Relaxed point defects in Y2MoO6 (C2/c)

Each is one defect in a periodic cell, named by the atoms that it adds and removes. Nearby atoms may have rearranged, and its site needn't be the most stable one. Unless it was free, the lattice is the bulk crystal's, which may come from another functional.

One interstitial Cu atom (CuMo8O48Y16, charge +3), loosely relaxed in r2SCAN:
73
Lattice="6.4942 5.5163 5.0859 -6.4942 5.5163 -5.0859 -3.3938 0 10.1535" pbc="T T T"
Y -4.243 4.334 -3.188
O -6.076 5.139 -2.223
O -3.311 6.073 -1.907
O -3.345 3.251 -1.284
O -1.578 7.826 -0.67
Y -5.223 6.759 -0.612
O -1.052 2.578 -0.548
O -1.369 5.112 0.053
Mo -2.67 3.922 0.272
O -6.796 5.674 0.372
O -4.081 4.923 0.689
O 0.574 8.84 0.728
Y -0.278 1.569 1.203
Y -0.501 6.947 1.301
O -4.172 7.7 1.267
Cu -0.665 10.044 1.366
O -2.263 3.04 1.818
Y -6.011 4.224 1.959
O -1.936 8.498 2.102
Mo 1.816 4.03 2.214
O 0.496 5.18 2.507
O -2.179 5.907 2.62
O -7.612 5.357 2.906
Mo -3.492 7.087 2.858
O 0.252 2.621 3.022
O -4.878 6.051 3.247
O 0.559 7.861 3.337
O 2.541 3.254 3.684
O -5.006 3.145 3.829
Y -1.253 4.048 3.832
Y -1.303 9.687 4.043
O 2.417 6.021 4.365
Y -6.877 6.833 4.426
O -3.143 7.955 4.42
O -2.692 2.592 4.629
O 5.162 5.114 4.749
Mo 0.953 6.998 4.829
O -2.993 5.124 5.15
O -0.348 5.808 5.111
Mo -4.303 3.919 5.328
O -8.48 5.867 5.48
Y 3.282 4.159 5.605
O -5.756 4.925 5.661
O -0.636 8.359 5.683
O -0.148 3.123 5.784
Y -2.092 1.206 6.347
O 1.756 7.781 6.264
Y -2.155 6.947 6.385
O -5.93 7.828 6.39
O -4.13 3.02 6.871
O 1.582 4.971 6.947
O 4.509 5.65 7.111
O -3.607 8.398 7.215
Mo 0.092 3.987 7.335
O -3.945 5.834 7.634
O -1.152 5.258 7.695
Mo -5.218 7.064 7.898
O -1.474 2.686 8.021
Y 2.814 6.797 8.186
O -1.123 8.018 8.478
O 0.896 3.208 8.764
Y -3.001 4.073 8.826
Y -2.872 9.852 8.786
O 0.815 5.99 9.436
O 3.464 5.327 9.754
Mo -0.656 6.911 9.785
O -2.148 5.982 10.102
O -1.975 3.194 10.816
Y 1.873 4.202 10.768
O -0.286 7.772 11.298
O -0.159 5.029 11.911
O 2.594 5.697 12.339
Y 0.963 6.795 13.255

One interstitial Cu atom (CuMo8O48Y16, charge -1, atomic moments summing to 1.9 μB), loosely relaxed in r2SCAN:
73
Lattice="6.4942 5.5163 5.0859 -6.4942 5.5163 -5.0859 -3.3938 0 10.1535" pbc="T T T"
Y -4.345 4.298 -3.112
O -6.046 5.289 -2.173
O -3.34 6.117 -1.895
O -3.368 3.214 -1.263
Y -5.378 6.806 -0.68
O -1.452 7.96 -0.612
O -1.027 2.569 -0.43
Cu -2.835 6.479 0.086
O -1.278 5.103 0.16
Mo -2.641 3.775 0.335
O -6.894 5.702 0.376
O -4.155 4.895 0.699
O -4.098 7.68 1.196
Y -0.458 1.166 1.262
Y -0.333 7.016 1.293
Y -6.051 4.243 1.894
O -2.374 3.005 1.973
O -1.9 8.411 2.132
Mo 1.798 3.98 2.218
O 0.518 5.183 2.508
O -2.137 5.853 2.703
Mo -3.44 7.062 2.844
O 0.175 2.617 2.914
O -7.664 5.316 2.933
O -4.926 6.124 3.194
O 0.645 7.925 3.227
O 2.484 3.263 3.739
Y -1.296 4.002 3.813
Y -1.311 9.814 3.822
O -5.037 3.274 3.859
O 2.39 6.073 4.413
Y -6.94 6.815 4.448
O -3.193 7.934 4.404
O -2.756 2.588 4.693
O 5.12 5.312 4.679
Mo 0.928 7.054 4.782
O -0.364 5.848 5.032
O -3.034 5.148 5.153
Mo -4.346 3.962 5.405
O -8.531 5.751 5.467
O -0.637 8.415 5.504
O -0.174 3.065 5.735
Y 3.543 4.221 5.68
O -5.781 4.982 5.752
O 1.636 7.736 6.32
O -5.897 7.801 6.302
Y -2.147 1.183 6.367
Y -2.134 6.993 6.361
O 1.544 4.894 6.913
O -4.068 3.109 6.971
O 4.253 5.681 7.217
O -3.568 8.475 7.165
Mo 0.068 3.947 7.303
O -1.196 5.18 7.561
O -3.817 5.911 7.687
Mo -5.158 7.168 7.852
O -1.503 2.628 8.027
Y 2.702 6.808 8.236
O -1.034 7.954 8.282
O 0.813 3.252 8.81
Y -3.018 4.092 8.889
Y -2.962 9.844 8.899
O 0.705 6.096 9.457
O 3.41 5.308 9.758
Mo -0.731 7.107 9.842
O -2.02 5.901 10.109
O -2.294 8.462 10.595
O -1.884 3.141 10.808
Y 1.819 4.249 10.764
O -0.003 7.812 11.353
O -0.142 4.977 12.011
O 2.57 5.726 12.304
Y 0.975 6.806 13.306

One interstitial Cu atom (CuMo8O48Y16, charge -2, atomic moments summing to 2.8 μB), loosely relaxed in r2SCAN:
73
Lattice="6.4942 5.5163 5.0859 -6.4942 5.5163 -5.0859 -3.3938 0 10.1535" pbc="T T T"
Y -4.331 4.294 -3.119
O -6.048 5.278 -2.173
O -3.354 6.117 -1.905
O -3.378 3.204 -1.261
Y -5.369 6.802 -0.679
O -1.445 7.959 -0.607
O -1.023 2.563 -0.427
Cu -2.825 6.466 0.053
O -1.277 5.086 0.16
Mo -2.647 3.76 0.345
O -6.896 5.706 0.376
O -4.161 4.892 0.698
O -4.102 7.674 1.175
Y -0.461 1.161 1.266
Y -0.339 6.999 1.291
Y -6.042 4.251 1.906
O -2.373 2.997 1.989
O -1.883 8.425 2.123
Mo 1.806 3.978 2.211
O 0.52 5.168 2.52
O -2.097 5.883 2.701
O 0.18 2.611 2.916
O -7.679 5.312 2.927
Mo -3.454 7.078 2.852
O -4.962 6.111 3.19
O 0.65 7.911 3.229
O 2.498 3.26 3.73
Y -1.306 4.018 3.798
Y -1.315 9.802 3.819
O -5.046 3.268 3.858
O 2.388 6.068 4.421
Y -6.921 6.804 4.443
O -3.186 7.937 4.431
O -2.753 2.586 4.694
O 5.117 5.308 4.681
Mo 0.928 7.051 4.786
O -0.357 5.847 5.041
O -3.034 5.144 5.149
Mo -4.351 3.953 5.41
O -8.532 5.758 5.465
O -0.619 8.416 5.497
O -0.177 3.073 5.734
Y 3.545 4.202 5.688
O -5.791 4.988 5.751
O 1.645 7.738 6.317
O -5.919 7.823 6.298
Y -2.147 1.188 6.37
Y -2.145 6.997 6.354
O 1.544 4.892 6.91
O -4.056 3.121 6.989
O 4.245 5.681 7.22
O -3.581 8.488 7.162
Mo 0.066 3.95 7.304
O -1.199 5.174 7.555
O -3.814 5.924 7.69
Mo -5.164 7.182 7.846
O -1.495 2.626 8.03
O -1.048 7.948 8.25
Y 2.686 6.807 8.253
O 0.815 3.25 8.803
Y -3.014 4.113 8.896
Y -2.963 9.835 8.904
O 0.727 6.083 9.453
O 3.421 5.307 9.766
Mo -0.725 7.13 9.837
O -2.037 5.912 10.118
O -2.298 8.473 10.603
O -1.888 3.147 10.802
Y 1.808 4.263 10.752
O 0.013 7.808 11.372
O -0.137 4.982 12.015
O 2.571 5.731 12.305
Y 0.973 6.812 13.303

One interstitial Cu atom (CuMo8O48Y16, atomic moments summing to 0.9 μB), loosely relaxed in r2SCAN:
73
Lattice="6.4942 5.5163 5.0859 -6.4942 5.5163 -5.0859 -3.3938 0 10.1535" pbc="T T T"
Y -4.408 4.191 -3.172
O -5.989 5.274 -2.165
O -3.26 6.019 -1.888
O -3.43 3.201 -1.161
O -1.557 7.886 -0.675
Y -5.205 6.759 -0.645
O -1.099 2.565 -0.429
O -1.385 5.123 0.045
Mo -2.673 3.924 0.329
O -6.789 5.685 0.361
O -4.1 4.937 0.709
Y -0.44 1.16 1.274
Y -0.451 6.946 1.253
O -4.198 7.724 1.305
O -2.37 3.056 1.879
Y -6.104 4.21 1.899
O -1.916 8.4 2.115
Mo 1.756 3.914 2.221
O 0.458 5.114 2.478
O -2.184 5.845 2.589
Mo -3.481 7.056 2.845
O -7.694 5.324 2.9
O 0.187 2.555 2.968
O 0.632 7.877 3.187
O -4.957 6.117 3.256
Y 4.207 6.716 3.32
O -4.924 3.4 3.686
O 2.48 3.208 3.752
Y -1.276 4.001 3.817
Y -1.295 9.824 3.786
O 2.325 5.999 4.446
O -3.229 7.96 4.395
Y -6.98 6.806 4.463
O -2.728 2.581 4.652
O 5.092 5.241 4.689
Mo 0.891 7.057 4.77
O -0.379 5.843 5.035
O -2.978 5.215 5.095
Mo -4.375 4.097 5.274
O -8.564 5.695 5.45
O -0.657 8.405 5.464
Y 3.494 4.172 5.708
O -5.89 4.965 5.682
O -0.214 3.066 5.784
Y -1.983 1.191 6.324
O 1.625 7.76 6.281
Y -2.144 7.023 6.352
O -5.907 7.759 6.384
O -4.107 3.24 6.88
O 1.529 4.912 6.958
O 4.259 5.687 7.21
O -3.615 8.459 7.189
Mo 0.052 3.971 7.334
O -1.223 5.188 7.577
O -3.912 5.874 7.636
Mo -5.221 7.05 7.911
O -1.549 2.608 8.035
Y 2.686 6.802 8.193
O -1.007 7.973 8.243
O 0.723 3.274 8.876
Y -3.017 4.021 8.883
Y -2.986 9.855 8.868
O 0.779 6.18 9.549
O 3.452 5.304 9.782
Mo -0.882 7.139 9.842
O -2.162 5.85 10.077
O -2.42 8.422 10.534
Y 1.816 4.205 10.73
O -1.926 3.042 10.821
Cu 1.808 7.153 10.96
O -0.216 7.674 11.533
O -0.176 4.878 12.014
O 2.505 5.834 12.271

One interstitial Cu atom (CuMo8O48Y16, charge +2, atomic moments summing to 1 μB), loosely relaxed in r2SCAN:
73
Lattice="6.4942 5.5163 5.0859 -6.4942 5.5163 -5.0859 -3.3938 0 10.1535" pbc="T T T"
Y -4.28 4.313 -3.176
O -6.019 5.22 -2.183
O -3.277 6.064 -1.893
O -3.336 3.241 -1.268
O -1.57 7.864 -0.683
Y -5.234 6.751 -0.632
O -1.039 2.594 -0.523
O -1.353 5.13 0.045
Mo -2.656 3.936 0.27
O -6.805 5.69 0.398
O -4.08 4.925 0.684
O 0.67 8.735 0.663
Y -0.334 1.484 1.228
Y -0.466 6.946 1.285
O -4.176 7.726 1.282
Cu -0.649 9.94 1.363
O -2.282 3.049 1.815
Y -6.034 4.224 1.961
O -1.909 8.476 2.095
Mo 1.804 4.007 2.22
O 0.493 5.178 2.499
O -2.181 5.895 2.606
Mo -3.491 7.081 2.849
O -7.63 5.346 2.92
O 0.228 2.624 3.01
O -4.889 6.051 3.237
O 0.586 7.893 3.321
O 2.515 3.245 3.707
Y -1.261 4.046 3.825
O -5.022 3.158 3.851
Y -1.289 9.754 4.007
O 2.395 6.033 4.377
Y -6.895 6.824 4.436
O -3.156 7.955 4.406
O -2.695 2.596 4.624
O 5.134 5.212 4.707
Mo 0.941 7.022 4.823
O -3.006 5.137 5.139
O -0.363 5.828 5.082
Mo -4.312 3.931 5.343
O -8.495 5.841 5.478
Y 3.321 4.201 5.613
O -0.645 8.383 5.642
O -5.76 4.937 5.691
O -0.162 3.117 5.779
Y -2.103 1.211 6.347
O 1.716 7.775 6.287
Y -2.147 6.967 6.374
O -5.917 7.81 6.389
O -4.098 3.043 6.886
O 1.566 4.966 6.939
O 4.442 5.648 7.156
O -3.598 8.409 7.201
Mo 0.091 3.98 7.329
O -1.171 5.23 7.647
O -3.915 5.845 7.645
Mo -5.205 7.064 7.901
O -1.482 2.662 8.029
Y 2.814 6.781 8.183
O -1.1 8.006 8.433
O 0.868 3.216 8.784
Y -2.986 4.063 8.839
Y -2.908 9.856 8.807
O 0.788 5.989 9.428
O 3.455 5.323 9.761
Mo -0.65 6.948 9.795
O -2.105 5.961 10.097
O -1.961 3.16 10.826
Y 1.871 4.206 10.768
O -0.214 7.772 11.31
O -0.157 4.997 11.945
O 2.599 5.708 12.306
Y 0.987 6.756 13.3

One interstitial Cu atom (CuMo20O120Y40, charge +1), relaxed in r2SCAN:
181
Lattice="9.888 -5.5163 -5.0676 -4.7972 -5.5163 -10.1627 3.3938 11.0327 -10.1535" pbc="T T T"
O 6.281 0.204 -23.264
Y 4.718 1.331 -22.319
O 3.534 3.404 -21.67
Y 7.21 -1.181 -21.59
Y 9.779 1.289 -20.941
O 5.429 -0.179 -20.708
O 5.754 2.613 -20.735
Mo 4.13 4.134 -20.115
O 7.822 -2.598 -19.889
O 8.214 0.178 -19.922
Y 3.835 -1.317 -19.723
O 2.634 5.002 -19.686
O 8.288 3.065 -19.618
Cu 3.838 1.649 -19.529
Y 6.522 1.197 -19.053
Y 6.343 -4.009 -19.032
O 1.805 2.207 -18.972
O 10.802 2.257 -18.992
O 1.825 -0.598 -18.471
O 4.392 3.256 -18.525
Y 8.91 -1.296 -18.368
Y 0.712 4.261 -18.37
O 4.896 -2.551 -18.197
O 4.511 0.335 -18.206
Mo 8.569 3.976 -18.077
O 4.598 -5.138 -17.71
Mo 3.285 -3.957 -17.463
O 7.306 -0.197 -17.383
O -0.884 5.314 -17.388
O 6.962 2.603 -17.342
O 7.443 -3.074 -17.099
O 10.039 0.585 -17.075
O -0.762 2.422 -17.103
O 1.854 6.077 -17.101
Y 2.837 1.229 -16.991
O 1.073 -2.256 -16.557
Y 5.499 -6.996 -16.51
Y 5.518 -1.177 -16.491
O 9.253 3.276 -16.545
Y 5.495 4.025 -16.517
O 1.72 3.256 -16.414
O 3.568 -3.085 -15.912
O 0.928 0.54 -15.881
Y 8.042 1.296 -15.83
O 4.042 -8.423 -15.667
O 4.027 2.593 -15.659
O 3.71 -0.237 -15.618
O 11.901 5.323 -15.639
Mo 7.717 -3.955 -15.545
Mo -0.517 1.569 -15.531
O 6.416 -5.152 -15.3
O -1.805 0.361 -15.303
O 6.413 5.872 -15.314
O 3.745 -5.857 -15.179
O 3.76 5.166 -15.172
Mo 2.449 -7.06 -14.938
Mo 2.453 3.976 -14.911
O 6.12 -2.578 -14.822
O 6.449 0.218 -14.839
O 6.592 -7.941 -14.566
O 0.998 -6.077 -14.557
O -1.597 -2.41 -14.567
Y 2.104 -1.305 -14.595
O 6.595 3.118 -14.56
Y 10.32 4.243 -14.63
O 9.181 -0.559 -14.538
O 1.015 4.965 -14.526
Y 4.67 -9.83 -13.979
Y 4.663 -4.013 -13.969
O 8.404 -3.256 -14.012
O 0.208 2.256 -14.006
Y 4.657 7.023 -13.984
O 0.904 -3.264 -13.919
Y 4.667 1.193 -13.949
O 9.09 2.27 -13.906
O 2.727 -7.946 -13.383
O 0.122 -0.566 -13.377
O 2.72 3.093 -13.363
O 8.33 4.97 -13.37
Y 7.187 -1.28 -13.303
O 3.198 -2.595 -13.117
O 2.862 0.213 -13.101
O 11.383 2.926 -13.114
O 3.199 8.441 -13.125
Mo 6.876 -7.064 -13.012
Mo -1.338 -1.538 -13.006
Mo 6.871 3.99 -13.004
O 5.577 -5.865 -12.77
O -2.631 -0.329 -12.768
O 2.906 -5.16 -12.654
O 5.596 5.205 -12.741
O 11.083 0.365 -12.621
O 2.904 5.871 -12.633
Mo 1.616 -3.953 -12.39
Mo 9.782 1.567 -12.378
Mo 1.607 7.075 -12.394
O 5.289 -8.434 -12.272
O -2.93 -2.895 -12.294
O 5.604 -0.189 -12.298
O 5.284 2.619 -12.282
Y 1.273 1.282 -12.084
O 0.152 -4.911 -11.991
O 5.756 -3.083 -12.032
O 8.333 0.592 -11.999
O 5.742 7.968 -12.016
O -0.648 -2.234 -11.472
O 7.555 3.304 -11.457
Y 3.799 9.882 -11.458
Y 3.832 -7.002 -11.439
O 8.244 -2.235 -11.382
Y 3.811 -1.177 -11.426
O 0.051 3.27 -11.379
Y 3.796 4.007 -11.434
O 7.485 -4.935 -10.851
O -0.72 0.582 -10.855
Y -1.872 -4.204 -10.788
O 1.881 -3.059 -10.845
Y 6.337 1.297 -10.763
O 10.055 2.451 -10.824
O 7.51 6.25 -10.77
O 1.881 7.95 -10.835
O 2.019 -0.195 -10.56
O 2.336 2.607 -10.579
Mo 6.035 -3.952 -10.473
Mo 5.9 7.127 -10.441
O 4.684 5.859 -10.252
O 2.116 -5.783 -10.155
O 4.751 -5.163 -10.226
O 10.23 -0.33 -10.087
O 2.041 5.174 -10.09
O -3.447 -5.319 -9.776
Mo 8.937 -1.538 -9.849
O 4.753 0.218 -9.762
Mo 0.743 3.971 -9.848
O 4.449 8.419 -9.761
O 4.441 -2.588 -9.745
Y 0.428 -1.273 -9.557
O 7.486 -0.557 -9.467
O 4.895 3.093 -9.486
Y 2.98 -3.991 -8.896
O 6.723 -3.257 -8.937
Y 2.961 1.193 -8.891
Y 2.921 7.001 -8.873
O -0.803 -3.246 -8.846
O 7.411 2.253 -8.844
O 6.624 -6.086 -8.313
O 9.211 -2.409 -8.293
O -1.568 -0.561 -8.326
O 1.016 3.1 -8.294
Y 5.498 -1.27 -8.237
O 9.357 -5.299 -8.019
O 1.491 -2.592 -8.048
O 1.166 0.215 -8.026
Mo 5.159 3.957 -7.923
O 3.87 -5.862 -7.696
O 3.873 5.176 -7.692
O 1.197 -5.155 -7.589
Mo -0.091 -3.948 -7.329
O 3.909 -0.195 -7.225
O 3.576 2.613 -7.199
Y 7.769 -4.215 -7.01
O 4.055 -3.079 -6.956
Y -0.421 1.294 -7.017
O 6.64 0.574 -6.927
O -2.313 -2.244 -6.411
Y 2.109 -1.17 -6.363
O 6.555 -2.235 -6.308
Y 2.106 4.025 -6.348
O 5.772 -4.942 -5.778
O 0.173 -3.089 -5.765
Y 4.647 1.295 -5.697
O 0.321 -0.193 -5.489
O 0.641 2.616 -5.511
Mo 4.318 -3.96 -5.404
O 2.725 -2.592 -4.671
O 3.049 0.23 -4.702
Y -1.263 -1.273 -4.483
O 5.018 -3.249 -3.884
Y 1.259 1.208 -3.826
Y 3.79 -1.248 -3.194
O 2.205 -0.18 -2.16
